Relaxed structures from a DFT study of these cases:
- atomic C on the stepped Mo(321) surface; 1.8 C atoms/nm²
- subsurface interstitial C under the stepped Mo(321) surface; 1.8 C atoms/nm²
- inward diffusion of C at the stepped Mo(321) surface; 1.8 C atoms/nm²
- outward diffusion of C at the stepped Mo(321) surface; 1.8 C atoms/nm²
- the transition state for diffusion of C into the stepped Mo(321) surface; 1.8 C atoms/nm²

They can include metastable forms, forms that only their symmetry keeps from distorting, and reference structures, such as a clean host or a free molecule. Many lattices were held, and may come from another functional. Learned potentials proposed many of the starting structures, and made any amorphous part.

A slab (1 C and 39 Mo atoms), relaxed in rev-vdW-DF2 with the first 12 atoms held:
40
Lattice="8.1806 0 0 -3.6358 6.802 0 0 0 23.6" pbc="T T F"
Mo 0.909 1.943 5.5
Mo 3.636 1.943 5.5
Mo 6.363 1.943 5.5
Mo 0 4.373 6.341
Mo 2.727 4.373 6.341
Mo 5.454 4.373 6.341
Mo 0 0 7.183
Mo 2.727 0 7.183
Mo 5.454 0 7.183
Mo -0.909 2.429 8.025
Mo 1.818 2.429 8.025
Mo 4.545 2.429 8.025
Mo -1.845 4.844 8.809
Mo 0.875 4.841 8.808
Mo 3.603 4.845 8.803
Mo 0.891 0.466 9.681
Mo 3.6 0.474 9.687
Mo 6.335 0.471 9.662
Mo -0.006 2.911 10.533
Mo 2.709 2.91 10.538
Mo 5.433 2.914 10.525
Mo 1.808 5.333 11.347
Mo -0.897 5.331 11.39
Mo 4.561 5.331 11.353
Mo 1.819 0.967 12.244
Mo 4.541 0.965 12.226
Mo 7.28 0.978 12.178
Mo -1.803 3.373 13.055
Mo 0.918 3.403 13.108
Mo 3.633 3.405 13.079
Mo 2.704 5.836 13.808
Mo -2.72 5.756 13.912
Mo -0.03 5.835 13.951
Mo -0.202 1.237 14.639
Mo 2.633 1.499 14.65
Mo 5.344 1.42 14.651
C 0.998 2.697 15.378
Mo -0.855 3.816 15.371
Mo 4.562 3.862 15.414
Mo 1.998 4.367 15.641

A slab (1 C and 39 Mo atoms), relaxed in rev-vdW-DF2 with the first 12 atoms held:
40
Lattice="8.1806 0 0 -3.6358 6.802 0 0 0 23.6" pbc="T T F"
Mo 0.909 1.943 5.5
Mo 3.636 1.943 5.5
Mo 6.363 1.943 5.5
Mo 0 4.373 6.341
Mo 2.727 4.373 6.341
Mo 5.454 4.373 6.341
Mo 0 0 7.183
Mo 2.727 0 7.183
Mo 5.454 0 7.183
Mo -0.909 2.429 8.025
Mo 1.818 2.429 8.025
Mo 4.545 2.429 8.025
Mo 0.88 4.843 8.807
Mo 3.602 4.843 8.809
Mo -1.85 4.85 8.805
Mo 0.884 0.465 9.68
Mo 3.611 0.47 9.686
Mo 6.333 0.471 9.678
Mo -0.021 2.911 10.524
Mo 2.714 2.91 10.523
Mo 5.441 2.909 10.53
Mo -0.893 5.338 11.372
Mo 1.817 5.335 11.364
Mo 4.544 5.334 11.373
Mo 1.826 0.991 12.222
Mo 4.552 0.971 12.225
Mo 7.289 0.952 12.231
Mo 0.898 3.403 13.044
Mo 6.37 3.344 13.094
Mo 3.637 3.411 13.07
Mo -2.629 5.817 13.838
Mo -0.021 5.82 13.932
Mo 2.659 5.839 13.928
Mo 2.679 1.468 14.638
Mo 5.344 1.451 14.645
Mo -0.07 1.3 14.745
Mo -0.957 3.811 15.404
Mo 1.676 3.777 15.389
Mo 4.445 4.107 15.439
C 4.15 6.156 15.447

A slab (1 C and 39 Mo atoms), relaxed in rev-vdW-DF2 with the first 12 atoms held:
40
Lattice="8.1806 0 0 -3.6358 6.802 0 0 0 23.6" pbc="T T F"
Mo 0.909 1.943 5.5
Mo 3.636 1.943 5.5
Mo 6.363 1.943 5.5
Mo 0 4.373 6.341
Mo 2.727 4.373 6.341
Mo 5.454 4.373 6.341
Mo 0 0 7.183
Mo 2.727 0 7.183
Mo 5.454 0 7.183
Mo -0.909 2.429 8.025
Mo 1.818 2.429 8.025
Mo 4.545 2.429 8.025
Mo -1.848 4.844 8.811
Mo 0.877 4.847 8.805
Mo 3.607 4.844 8.812
Mo 0.876 0.467 9.679
Mo 3.613 0.473 9.677
Mo 6.333 0.475 9.686
Mo -0.023 2.915 10.526
Mo 2.717 2.905 10.51
Mo 5.448 2.916 10.541
Mo -0.911 5.333 11.375
Mo 4.548 5.326 11.363
Mo 1.829 5.352 11.362
Mo 1.832 0.944 12.213
Mo 4.555 0.974 12.225
Mo 7.266 0.988 12.239
Mo 0.958 3.366 12.985
Mo 3.644 3.395 13.042
Mo -1.809 3.41 13.187
Mo 0.032 5.782 13.921
Mo 2.693 5.78 13.93
Mo -2.844 5.854 13.879
Mo 2.623 1.356 14.683
Mo 5.301 1.366 14.661
Mo -0.124 1.478 14.66
C -0.283 3.628 14.794
Mo 4.396 3.715 15.424
Mo 1.771 3.762 15.374
Mo -1.489 4.964 15.734

A slab (1 C and 39 Mo atoms), relaxed in rev-vdW-DF2 with the first 12 atoms held:
40
Lattice="8.1806 0 0 -3.6358 6.802 0 0 0 23.6" pbc="T T F"
Mo 0.909 1.943 5.5
Mo 3.636 1.943 5.5
Mo 6.363 1.943 5.5
Mo 0 4.373 6.341
Mo 2.727 4.373 6.341
Mo 5.454 4.373 6.341
Mo 0 0 7.183
Mo 2.727 0 7.183
Mo 5.454 0 7.183
Mo -0.909 2.429 8.025
Mo 1.818 2.429 8.025
Mo 4.545 2.429 8.025
Mo -1.831 4.833 8.771
Mo 3.594 4.844 8.795
Mo 0.874 4.854 8.825
Mo 0.887 0.496 9.671
Mo 3.609 0.463 9.697
Mo 6.332 0.465 9.685
Mo -0.026 2.931 10.539
Mo 2.701 2.923 10.529
Mo 5.437 2.875 10.537
Mo 4.669 5.314 11.203
Mo -0.9 5.344 11.39
Mo 1.834 5.364 11.468
Mo 1.789 0.988 12.249
Mo 7.232 0.936 12.29
Mo 4.486 0.989 12.263
C 3.468 5.646 12.816
Mo 0.831 3.378 13.1
Mo 6.302 3.416 13.073
Mo 3.552 3.481 13.106
Mo -2.871 5.83 13.934
Mo -0.1 5.83 13.946
Mo 2.467 5.899 14.506
Mo -0.181 1.445 14.742
Mo 2.559 1.406 14.676
Mo 5.295 1.568 14.693
Mo -1.037 3.884 15.411
Mo 1.657 3.692 15.501
Mo 4.423 3.833 15.479

A slab (1 C and 39 Mo atoms), relaxed in rev-vdW-DF2 with the first 12 atoms held:
40
Lattice="8.1806 0 0 -3.6358 6.802 0 0 0 23.6" pbc="T T F"
Mo 0.909 1.943 5.5
Mo 3.636 1.943 5.5
Mo 6.363 1.943 5.5
Mo 0 4.373 6.341
Mo 2.727 4.373 6.341
Mo 5.454 4.373 6.341
Mo 0 0 7.183
Mo 2.727 0 7.183
Mo 5.454 0 7.183
Mo -0.909 2.429 8.025
Mo 1.818 2.429 8.025
Mo 4.545 2.429 8.025
Mo -1.849 4.849 8.812
Mo 0.875 4.848 8.812
Mo 3.606 4.839 8.814
Mo 0.906 0.458 9.651
Mo 3.612 0.476 9.7
Mo 6.327 0.465 9.663
Mo -0.012 2.94 10.514
Mo 2.714 2.905 10.538
Mo 5.436 2.907 10.538
Mo 1.819 5.35 11.393
Mo 4.553 5.31 11.381
Mo -0.902 5.353 11.401
Mo 7.377 0.949 12.055
Mo 1.826 0.971 12.234
Mo 4.558 0.975 12.306
Mo 0.877 3.416 13.064
Mo 3.601 3.402 13.103
Mo 6.323 3.365 13.143
C 6.175 1.216 13.696
Mo -2.786 5.868 13.908
Mo 2.638 5.873 13.907
Mo -0.101 5.827 14.016
Mo 2.576 1.446 14.687
Mo -0.15 1.484 14.656
Mo 5.02 1.568 15.247
Mo 1.694 3.856 15.399
Mo 4.435 4.003 15.447
Mo -0.98 3.895 15.467

A slab (1 C and 39 Mo atoms), relaxed in rev-vdW-DF2 with the first 12 atoms held:
40
Lattice="8.1806 0 0 -3.6358 6.802 0 0 0 23.6" pbc="T T F"
Mo 0.909 1.943 5.5
Mo 3.636 1.943 5.5
Mo 6.363 1.943 5.5
Mo 0 4.373 6.341
Mo 2.727 4.373 6.341
Mo 5.454 4.373 6.341
Mo 0 0 7.183
Mo 2.727 0 7.183
Mo 5.454 0 7.183
Mo -0.909 2.429 8.025
Mo 1.818 2.429 8.025
Mo 4.545 2.429 8.025
Mo 1.011 4.8 8.609
Mo 3.616 4.866 8.848
Mo -1.862 4.865 8.875
Mo 3.533 0.449 9.731
Mo 0.794 0.504 9.742
Mo 6.28 0.505 9.712
C -0.128 5.128 10.183
Mo 2.634 2.93 10.561
Mo 5.332 2.918 10.588
Mo -0.118 2.989 10.575
Mo 1.654 5.378 11.415
Mo 4.379 5.377 11.458
Mo -1.229 5.45 11.771
Mo 4.396 0.995 12.33
Mo 7.125 0.992 12.307
Mo 1.651 1.068 12.326
Mo 3.465 3.462 13.126
Mo 6.181 3.394 13.189
Mo 0.736 3.457 13.163
Mo 2.546 5.852 14.017
Mo -2.953 5.873 14.124
Mo -0.211 5.862 14.128
Mo 2.467 1.517 14.74
Mo 5.21 1.465 14.717
Mo -0.236 1.466 14.751
Mo -1.118 3.843 15.523
Mo 1.623 3.885 15.491
Mo 4.332 3.88 15.495

A slab (1 C and 39 Mo atoms), relaxed in rev-vdW-DF2 with the first 12 atoms held:
40
Lattice="8.1806 0 0 -3.6358 6.802 0 0 0 23.6" pbc="T T F"
Mo 0.909 1.943 5.5
Mo 3.636 1.943 5.5
Mo 6.363 1.943 5.5
Mo 0 4.373 6.341
Mo 2.727 4.373 6.341
Mo 5.454 4.373 6.341
Mo 0 0 7.183
Mo 2.727 0 7.183
Mo 5.454 0 7.183
Mo -0.909 2.429 8.025
Mo 1.818 2.429 8.025
Mo 4.545 2.429 8.025
Mo -1.833 4.84 8.826
Mo 0.846 4.873 8.777
Mo 3.63 4.874 8.792
Mo 6.376 0.431 9.706
Mo 0.908 0.457 9.697
Mo 3.643 0.46 9.744
Mo 2.575 3.098 10.385
Mo 5.433 2.843 10.58
Mo -0.02 2.872 10.552
C 3.708 1.854 11.403
Mo -0.843 5.261 11.436
Mo 1.89 5.292 11.436
Mo 4.632 5.307 11.416
Mo 1.974 0.909 12.268
Mo 7.409 0.896 12.292
Mo 4.822 0.688 12.534
Mo -1.72 3.288 13.148
Mo 1.001 3.331 13.119
Mo 3.735 3.26 13.098
Mo -2.645 5.724 13.984
Mo 0.051 5.656 14.062
Mo 2.876 5.677 14.061
Mo 0.086 1.328 14.689
Mo 2.767 1.316 14.737
Mo 5.524 1.325 14.852
Mo -0.863 3.719 15.476
Mo 1.92 3.731 15.457
Mo 4.602 3.735 15.471

A slab (1 C and 39 Mo atoms), relaxed in rev-vdW-DF2 with the first 12 atoms held:
40
Lattice="8.1806 0 0 -3.6358 6.802 0 0 0 23.6" pbc="T T F"
Mo 0.909 1.943 5.5
Mo 3.636 1.943 5.5
Mo 6.363 1.943 5.5
Mo 0 4.373 6.341
Mo 2.727 4.373 6.341
Mo 5.454 4.373 6.341
Mo 0 0 7.183
Mo 2.727 0 7.183
Mo 5.454 0 7.183
Mo -0.909 2.429 8.025
Mo 1.818 2.429 8.025
Mo 4.545 2.429 8.025
Mo -1.849 4.795 8.83
Mo 3.584 4.848 8.826
Mo 0.867 4.855 8.834
Mo 1.034 0.413 9.48
Mo 3.624 0.478 9.724
Mo 6.326 0.481 9.758
Mo -0.087 2.87 10.586
Mo 2.659 2.938 10.562
Mo 5.355 2.936 10.59
C -0.121 0.741 11.034
Mo -0.975 5.347 11.417
Mo 4.451 5.412 11.448
Mo 1.718 5.344 11.467
Mo 1.655 0.992 12.282
Mo 4.373 0.992 12.32
Mo 6.948 1.062 12.626
Mo 3.491 3.419 13.136
Mo 0.757 3.423 13.164
Mo 6.202 3.497 13.165
Mo -2.929 5.874 14.032
Mo -0.202 5.886 14.01
Mo 2.505 5.806 14.067
Mo 2.498 1.451 14.739
Mo -0.27 1.514 14.86
Mo 5.118 1.494 14.86
Mo -1.124 3.939 15.499
Mo 1.603 3.883 15.477
Mo 4.356 3.872 15.487

A slab (1 C and 39 Mo atoms), relaxed in rev-vdW-DF2 with the first 12 atoms held:
40
Lattice="8.1806 0 0 -3.6358 6.802 0 0 0 23.6" pbc="T T F"
Mo 0.909 1.943 5.5
Mo 3.636 1.943 5.5
Mo 6.363 1.943 5.5
Mo 0 4.373 6.341
Mo 2.727 4.373 6.341
Mo 5.454 4.373 6.341
Mo 0 0 7.183
Mo 2.727 0 7.183
Mo 5.454 0 7.183
Mo -0.909 2.429 8.025
Mo 1.818 2.429 8.025
Mo 4.545 2.429 8.025
Mo -1.855 4.84 8.833
Mo 0.867 4.845 8.819
Mo 3.607 4.882 8.804
Mo 3.604 0.422 9.708
Mo 0.861 0.477 9.7
Mo 6.315 0.49 9.707
Mo 2.858 2.878 10.331
Mo -0.022 2.932 10.613
Mo 5.451 2.92 10.56
Mo 4.5 5.385 11.408
Mo 1.76 5.308 11.454
Mo -0.983 5.37 11.46
C 1.685 3.193 11.892
Mo 4.477 0.972 12.275
Mo 7.176 0.969 12.32
Mo 1.728 1.058 12.304
Mo 3.482 3.419 13.108
Mo 6.197 3.418 13.128
Mo 0.613 3.475 13.522
Mo -2.888 5.84 13.993
Mo 2.566 5.835 14.039
Mo -0.203 5.928 14.036
Mo 5.234 1.461 14.715
Mo -0.274 1.367 14.79
Mo 2.52 1.466 14.751
Mo -1.261 3.894 15.521
Mo 4.36 3.872 15.495
Mo 1.746 3.937 15.618

A slab (1 C and 39 Mo atoms), relaxed in rev-vdW-DF2 with the first 12 atoms held:
40
Lattice="8.1806 0 0 -3.6358 6.802 0 0 0 23.6" pbc="T T F"
Mo 0.909 1.943 5.5
Mo 3.636 1.943 5.5
Mo 6.363 1.943 5.5
Mo 0 4.373 6.341
Mo 2.727 4.373 6.341
Mo 5.454 4.373 6.341
Mo 0 0 7.183
Mo 2.727 0 7.183
Mo 5.454 0 7.183
Mo -0.909 2.429 8.025
Mo 1.818 2.429 8.025
Mo 4.545 2.429 8.025
Mo -1.858 4.842 8.805
Mo 0.882 4.845 8.808
Mo 3.599 4.843 8.813
Mo 0.877 0.469 9.677
Mo 3.612 0.467 9.673
Mo 6.342 0.47 9.683
Mo -0.009 2.919 10.527
Mo 2.71 2.915 10.538
Mo 5.44 2.911 10.53
Mo -0.913 5.335 11.341
Mo 1.832 5.339 11.39
Mo 4.539 5.334 11.399
Mo 1.793 0.97 12.179
Mo 4.574 0.976 12.193
Mo 7.297 0.953 12.238
Mo 6.369 3.369 13.045
Mo 0.918 3.389 13.108
Mo 3.628 3.393 13.093
Mo -0.091 5.898 13.772
Mo -2.763 5.782 13.935
Mo 2.675 5.747 14.024
Mo 2.669 1.37 14.591
Mo 5.411 1.463 14.63
Mo -0.048 1.375 14.69
C 1.031 4.791 15.032
Mo -0.852 3.803 15.348
Mo 4.579 3.791 15.446
Mo 2.045 3.369 15.853

A slab (1 C and 39 Mo atoms), relaxed in rev-vdW-DF2 with the first 12 atoms held:
40
Lattice="8.1806 0 0 -3.6358 6.802 0 0 0 23.6" pbc="T T F"
Mo 0.909 1.943 5.5
Mo 3.636 1.943 5.5
Mo 6.363 1.943 5.5
Mo 0 4.373 6.341
Mo 2.727 4.373 6.341
Mo 5.454 4.373 6.341
Mo 0 0 7.183
Mo 2.727 0 7.183
Mo 5.454 0 7.183
Mo -0.909 2.429 8.025
Mo 1.818 2.429 8.025
Mo 4.545 2.429 8.025
Mo 0.872 4.85 8.821
Mo 3.601 4.845 8.805
Mo -1.846 4.85 8.811
Mo 0.901 0.458 9.687
Mo 3.609 0.469 9.684
Mo 6.345 0.464 9.673
Mo -0.015 2.908 10.523
Mo 2.699 2.918 10.53
Mo 5.43 2.908 10.483
Mo 4.575 5.34 11.364
Mo 1.855 5.363 11.37
Mo -0.872 5.339 11.462
Mo 4.536 0.941 12.208
Mo 7.322 0.942 12.217
Mo 1.844 1.01 12.252
Mo 6.208 3.176 12.959
Mo 3.608 3.427 13.057
Mo 0.876 3.486 13.097
C -0.847 4.755 13.522
Mo -2.667 5.847 13.91
Mo 2.832 5.852 13.932
Mo 0.286 6.192 14.231
Mo -0.041 1.448 14.712
Mo 2.588 1.613 14.709
Mo 5.459 1.508 14.751
Mo -0.899 3.805 15.375
Mo 4.5 3.887 15.383
Mo 1.8 3.92 15.473

A slab (1 C and 39 Mo atoms), relaxed in rev-vdW-DF2 with the first 12 atoms held:
40
Lattice="8.1806 0 0 -3.6358 6.802 0 0 0 23.6" pbc="T T F"
Mo 0.909 1.943 5.5
Mo 3.636 1.943 5.5
Mo 6.363 1.943 5.5
Mo 0 4.373 6.341
Mo 2.727 4.373 6.341
Mo 5.454 4.373 6.341
Mo 0 0 7.183
Mo 2.727 0 7.183
Mo 5.454 0 7.183
Mo -0.909 2.429 8.025
Mo 1.818 2.429 8.025
Mo 4.545 2.429 8.025
Mo -1.852 4.846 8.813
Mo 0.876 4.848 8.808
Mo 3.607 4.845 8.814
Mo 0.884 0.468 9.683
Mo 3.613 0.474 9.682
Mo 6.343 0.471 9.683
Mo -0.026 2.914 10.52
Mo 2.719 2.913 10.511
Mo 5.449 2.92 10.54
Mo -0.903 5.339 11.393
Mo 1.821 5.35 11.362
Mo 4.556 5.334 11.387
Mo 1.825 0.953 12.217
Mo 4.542 0.98 12.205
Mo 7.264 0.967 12.229
Mo 0.95 3.381 12.966
Mo 3.648 3.379 13.059
Mo -1.816 3.423 13.175
Mo -0.046 5.803 13.918
Mo 2.701 5.802 13.889
Mo -2.78 5.871 13.926
Mo 2.646 1.457 14.639
Mo 5.32 1.356 14.666
Mo -0.063 1.466 14.656
C -0.317 3.848 14.735
Mo 1.718 3.852 15.347
Mo 4.401 3.99 15.431
Mo -1.561 2.988 16.058

A slab (1 C and 39 Mo atoms), relaxed in rev-vdW-DF2 with the first 12 atoms held:
40
Lattice="8.1806 0 0 -3.6358 6.802 0 0 0 23.6" pbc="T T F"
Mo 0.909 1.943 5.5
Mo 3.636 1.943 5.5
Mo 6.363 1.943 5.5
Mo 0 4.373 6.341
Mo 2.727 4.373 6.341
Mo 5.454 4.373 6.341
Mo 0 0 7.183
Mo 2.727 0 7.183
Mo 5.454 0 7.183
Mo -0.909 2.429 8.025
Mo 1.818 2.429 8.025
Mo 4.545 2.429 8.025
Mo 0.891 4.844 8.813
Mo -1.822 4.869 8.817
Mo 3.616 4.842 8.861
Mo 3.671 0.443 9.698
Mo 0.879 0.474 9.651
Mo 6.367 0.523 9.708
Mo 2.564 2.669 10.483
Mo -0.019 2.959 10.555
Mo 5.425 2.995 10.56
C 3.681 4.198 10.959
Mo -0.793 5.397 11.42
Mo 1.943 5.379 11.409
Mo 4.807 5.676 11.558
Mo 4.604 1.022 12.277
Mo 7.309 1.101 12.295
Mo 1.916 1.048 12.366
Mo -1.75 3.515 13.127
Mo 0.972 3.476 13.116
Mo 3.709 3.51 13.081
Mo 0.08 5.905 13.991
Mo 2.782 5.941 13.999
Mo -2.676 5.937 14.089
Mo 2.737 1.527 14.739
Mo 5.437 1.535 14.698
Mo -0.022 1.558 14.731
Mo -0.854 3.931 15.448
Mo 1.868 3.949 15.43
Mo 4.559 3.919 15.449

A slab (1 C and 39 Mo atoms), relaxed in rev-vdW-DF2 with the first 12 atoms held:
40
Lattice="8.1806 0 0 -3.6358 6.802 0 0 0 23.6" pbc="T T F"
Mo 0.909 1.943 5.5
Mo 3.636 1.943 5.5
Mo 6.363 1.943 5.5
Mo 0 4.373 6.341
Mo 2.727 4.373 6.341
Mo 5.454 4.373 6.341
Mo 0 0 7.183
Mo 2.727 0 7.183
Mo 5.454 0 7.183
Mo -0.909 2.429 8.025
Mo 1.818 2.429 8.025
Mo 4.545 2.429 8.025
Mo -1.86 4.839 8.825
Mo 0.868 4.834 8.766
Mo 3.607 4.842 8.806
Mo 0.907 0.457 9.702
Mo 3.579 0.491 9.658
Mo 6.366 0.495 9.655
Mo 0.007 2.888 10.53
Mo 2.744 2.902 10.58
Mo 5.48 2.861 10.561
Mo 1.68 5.493 11.178
Mo -0.912 5.291 11.406
Mo 4.551 5.266 11.43
C 2.805 4.291 12.246
Mo 1.881 0.877 12.289
Mo 4.62 0.894 12.274
Mo 7.352 0.915 12.264
Mo -1.682 3.315 13.118
Mo 1.048 3.337 13.093
Mo 3.88 3.078 13.381
Mo 2.786 5.668 13.907
Mo -2.662 5.683 14.016
Mo 0.047 5.744 13.973
Mo -0.024 1.293 14.706
Mo 2.698 1.238 14.77
Mo 5.55 1.256 14.802
Mo -0.794 3.728 15.45
Mo 1.869 3.76 15.44
Mo 4.751 3.749 15.58
